Relaxed structures from a DFT study of Mg on Hf's site next to a vacancy of O in HfZrO4 (Pc); polar orthorhombic phase, Hf and Zr in alternate (001) planes, on the O site with 2 Hf at 2.13 to 2.25 Å and 2 Zr at 2.13 to 2.26 Å

They can include metastable forms, forms that only their symmetry keeps from distorting, and reference structures, such as a clean host or a free molecule. Many lattices were held, and may come from another functional. Learned potentials proposed many of the starting structures, and made any amorphous part.

A supercell with the defect (23 Hf, 1 Mg, 95 O and 24 Zr atoms, charge -2), relaxed in r2SCAN:
143
Lattice="-5.2731 -10.1022 5.0861 -5.25 5.0511 -10.1482 5.2808 -5.0511 -10.1641" pbc="T T T"
Zr -0.141 -1.117 -17.864
O -1.388 -4.86 -16.487
O -1.366 0.207 -16.538
O -0.696 -2.182 -15.955
Hf -2.415 -1.163 -15.256
Hf -2.445 -6.231 -15.238
Hf 0.196 -3.856 -15.231
Mg -4.971 -8.823 -15.095
O -3.809 -5.234 -13.96
O -1.174 -4.852 -13.96
O -3.807 -0.201 -13.967
O -1.183 0.193 -13.988
O -1.907 -7.218 -13.424
O -4.555 -2.889 -13.404
O 0.692 -2.898 -13.401
O -1.928 -2.162 -13.428
O -4.524 -7.915 -13.282
Zr -2.785 -8.92 -12.686
Zr -5.392 -6.245 -12.669
Zr -0.137 -6.237 -12.701
Zr -2.762 -3.864 -12.692
Zr 2.54 -3.922 -12.68
Zr -0.13 -1.19 -12.706
Zr -2.783 1.189 -12.692
O -4.027 -10.302 -11.4
O -1.382 -9.915 -11.401
O -4.014 -5.24 -11.393
O 1.234 -5.243 -11.411
O -1.39 -4.862 -11.408
O -4.027 -0.189 -11.399
O -1.393 0.188 -11.414
O -0.701 -7.245 -10.861
O -3.339 -2.852 -10.864
O -5.971 -2.197 -10.862
O -0.709 -2.193 -10.873
O -3.35 2.199 -10.866
O -3.313 -7.929 -10.803
O -5.959 -7.226 -10.818
O 1.938 -2.903 -10.84
Hf -5.064 -8.929 -10.159
Hf 2.812 -6.191 -10.224
Hf 0.188 -3.88 -10.165
Hf -2.441 -1.168 -10.154
Hf -2.432 -11.278 -10.144
Hf 0.197 -8.945 -10.147
Hf -2.434 -6.228 -10.144
Hf -5.082 -3.884 -10.141
Hf -5.075 1.184 -10.138
O 4.031 -4.838 -9.025
O -3.826 -10.293 -8.886
O -1.185 -9.922 -8.871
O 1.405 -5.25 -8.903
O -3.82 -5.243 -8.879
O -6.445 -4.869 -8.87
O -1.2 -4.856 -8.887
O -3.815 -0.18 -8.882
O -6.441 0.188 -8.877
O -1.187 0.192 -8.884
O -1.938 -12.277 -8.354
O 0.704 -2.883 -8.353
O -4.569 -7.945 -8.32
O 0.7 -7.929 -8.343
O -7.208 -7.214 -8.321
O -1.928 -7.212 -8.324
O 3.347 -7.214 -8.343
O -4.551 -2.879 -8.344
O -7.178 -2.175 -8.342
O -1.926 -2.166 -8.348
O -4.555 2.179 -8.337
Zr 2.506 -3.885 -7.681
Zr -2.77 -8.929 -7.613
Zr 2.497 -8.898 -7.62
Zr -5.418 -6.242 -7.598
Zr -0.134 -6.228 -7.617
Zr -8.089 -3.854 -7.556
Zr -2.774 -3.867 -7.614
Zr -5.409 -1.184 -7.601
Zr -0.135 -1.185 -7.623
Zr -2.778 1.199 -7.597
Zr -0.16 -11.345 -7.549
O -4.027 -10.308 -6.332
O 1.221 -10.261 -6.331
O -1.406 -9.901 -6.314
O -9.315 -5.229 -6.318
O -4.03 -5.236 -6.327
O 1.249 -5.233 -6.342
O -6.665 -4.854 -6.315
O -1.396 -4.857 -6.33
O -4.037 -0.18 -6.324
O -1.396 0.184 -6.303
O -0.761 -12.345 -5.84
O -3.352 -7.906 -5.79
O 1.914 -7.892 -5.787
O -5.993 -7.245 -5.78
O -0.712 -7.24 -5.788
O 1.93 -2.858 -5.792
O -8.601 -2.797 -5.826
O -3.351 -2.847 -5.804
O -5.961 -2.186 -5.779
O -0.708 -2.199 -5.81
O -3.343 2.189 -5.772
Hf -2.412 -11.318 -5.079
Hf -5.08 -8.931 -5.081
Hf 0.181 -8.927 -5.076
Hf -7.761 -6.188 -5.07
Hf -2.442 -6.225 -5.076
Hf -5.088 -3.88 -5.072
Hf 0.199 -3.864 -5.069
Hf -2.443 -1.19 -5.063
O -3.833 -10.294 -3.816
O -1.192 -9.917 -3.81
O -9.079 -5.248 -3.766
O -3.827 -5.24 -3.812
O -6.462 -4.861 -3.804
O -1.188 -4.891 -3.816
O -3.821 -0.203 -3.806
O -1.185 0.22 -3.729
O -4.565 -7.934 -3.275
O -7.202 -7.222 -3.261
O -1.933 -7.23 -3.27
O -4.569 -2.886 -3.268
O 0.679 -2.909 -3.25
O -1.923 -2.224 -3.325
O -1.943 -12.247 -3.233
Zr -2.782 -8.932 -2.547
Zr -5.423 -6.241 -2.535
Zr -0.148 -6.238 -2.534
Zr -2.781 -3.864 -2.534
Zr -0.148 -1.152 -2.454
O -4.037 -10.294 -1.26
O -1.411 -9.902 -1.242
O -4.044 -5.258 -1.25
O -1.406 -4.859 -1.248
O -3.361 -7.905 -0.734
O -5.997 -7.261 -0.729
O -3.361 -2.869 -0.728
O -0.732 -2.168 -0.676
Hf -2.46 -11.271 0.013
Hf -5.079 -8.934 0.008
Hf -2.462 -6.231 0.014
O -3.836 -10.271 1.254
O -3.812 -5.215 1.268
O -4.556 -7.901 1.757
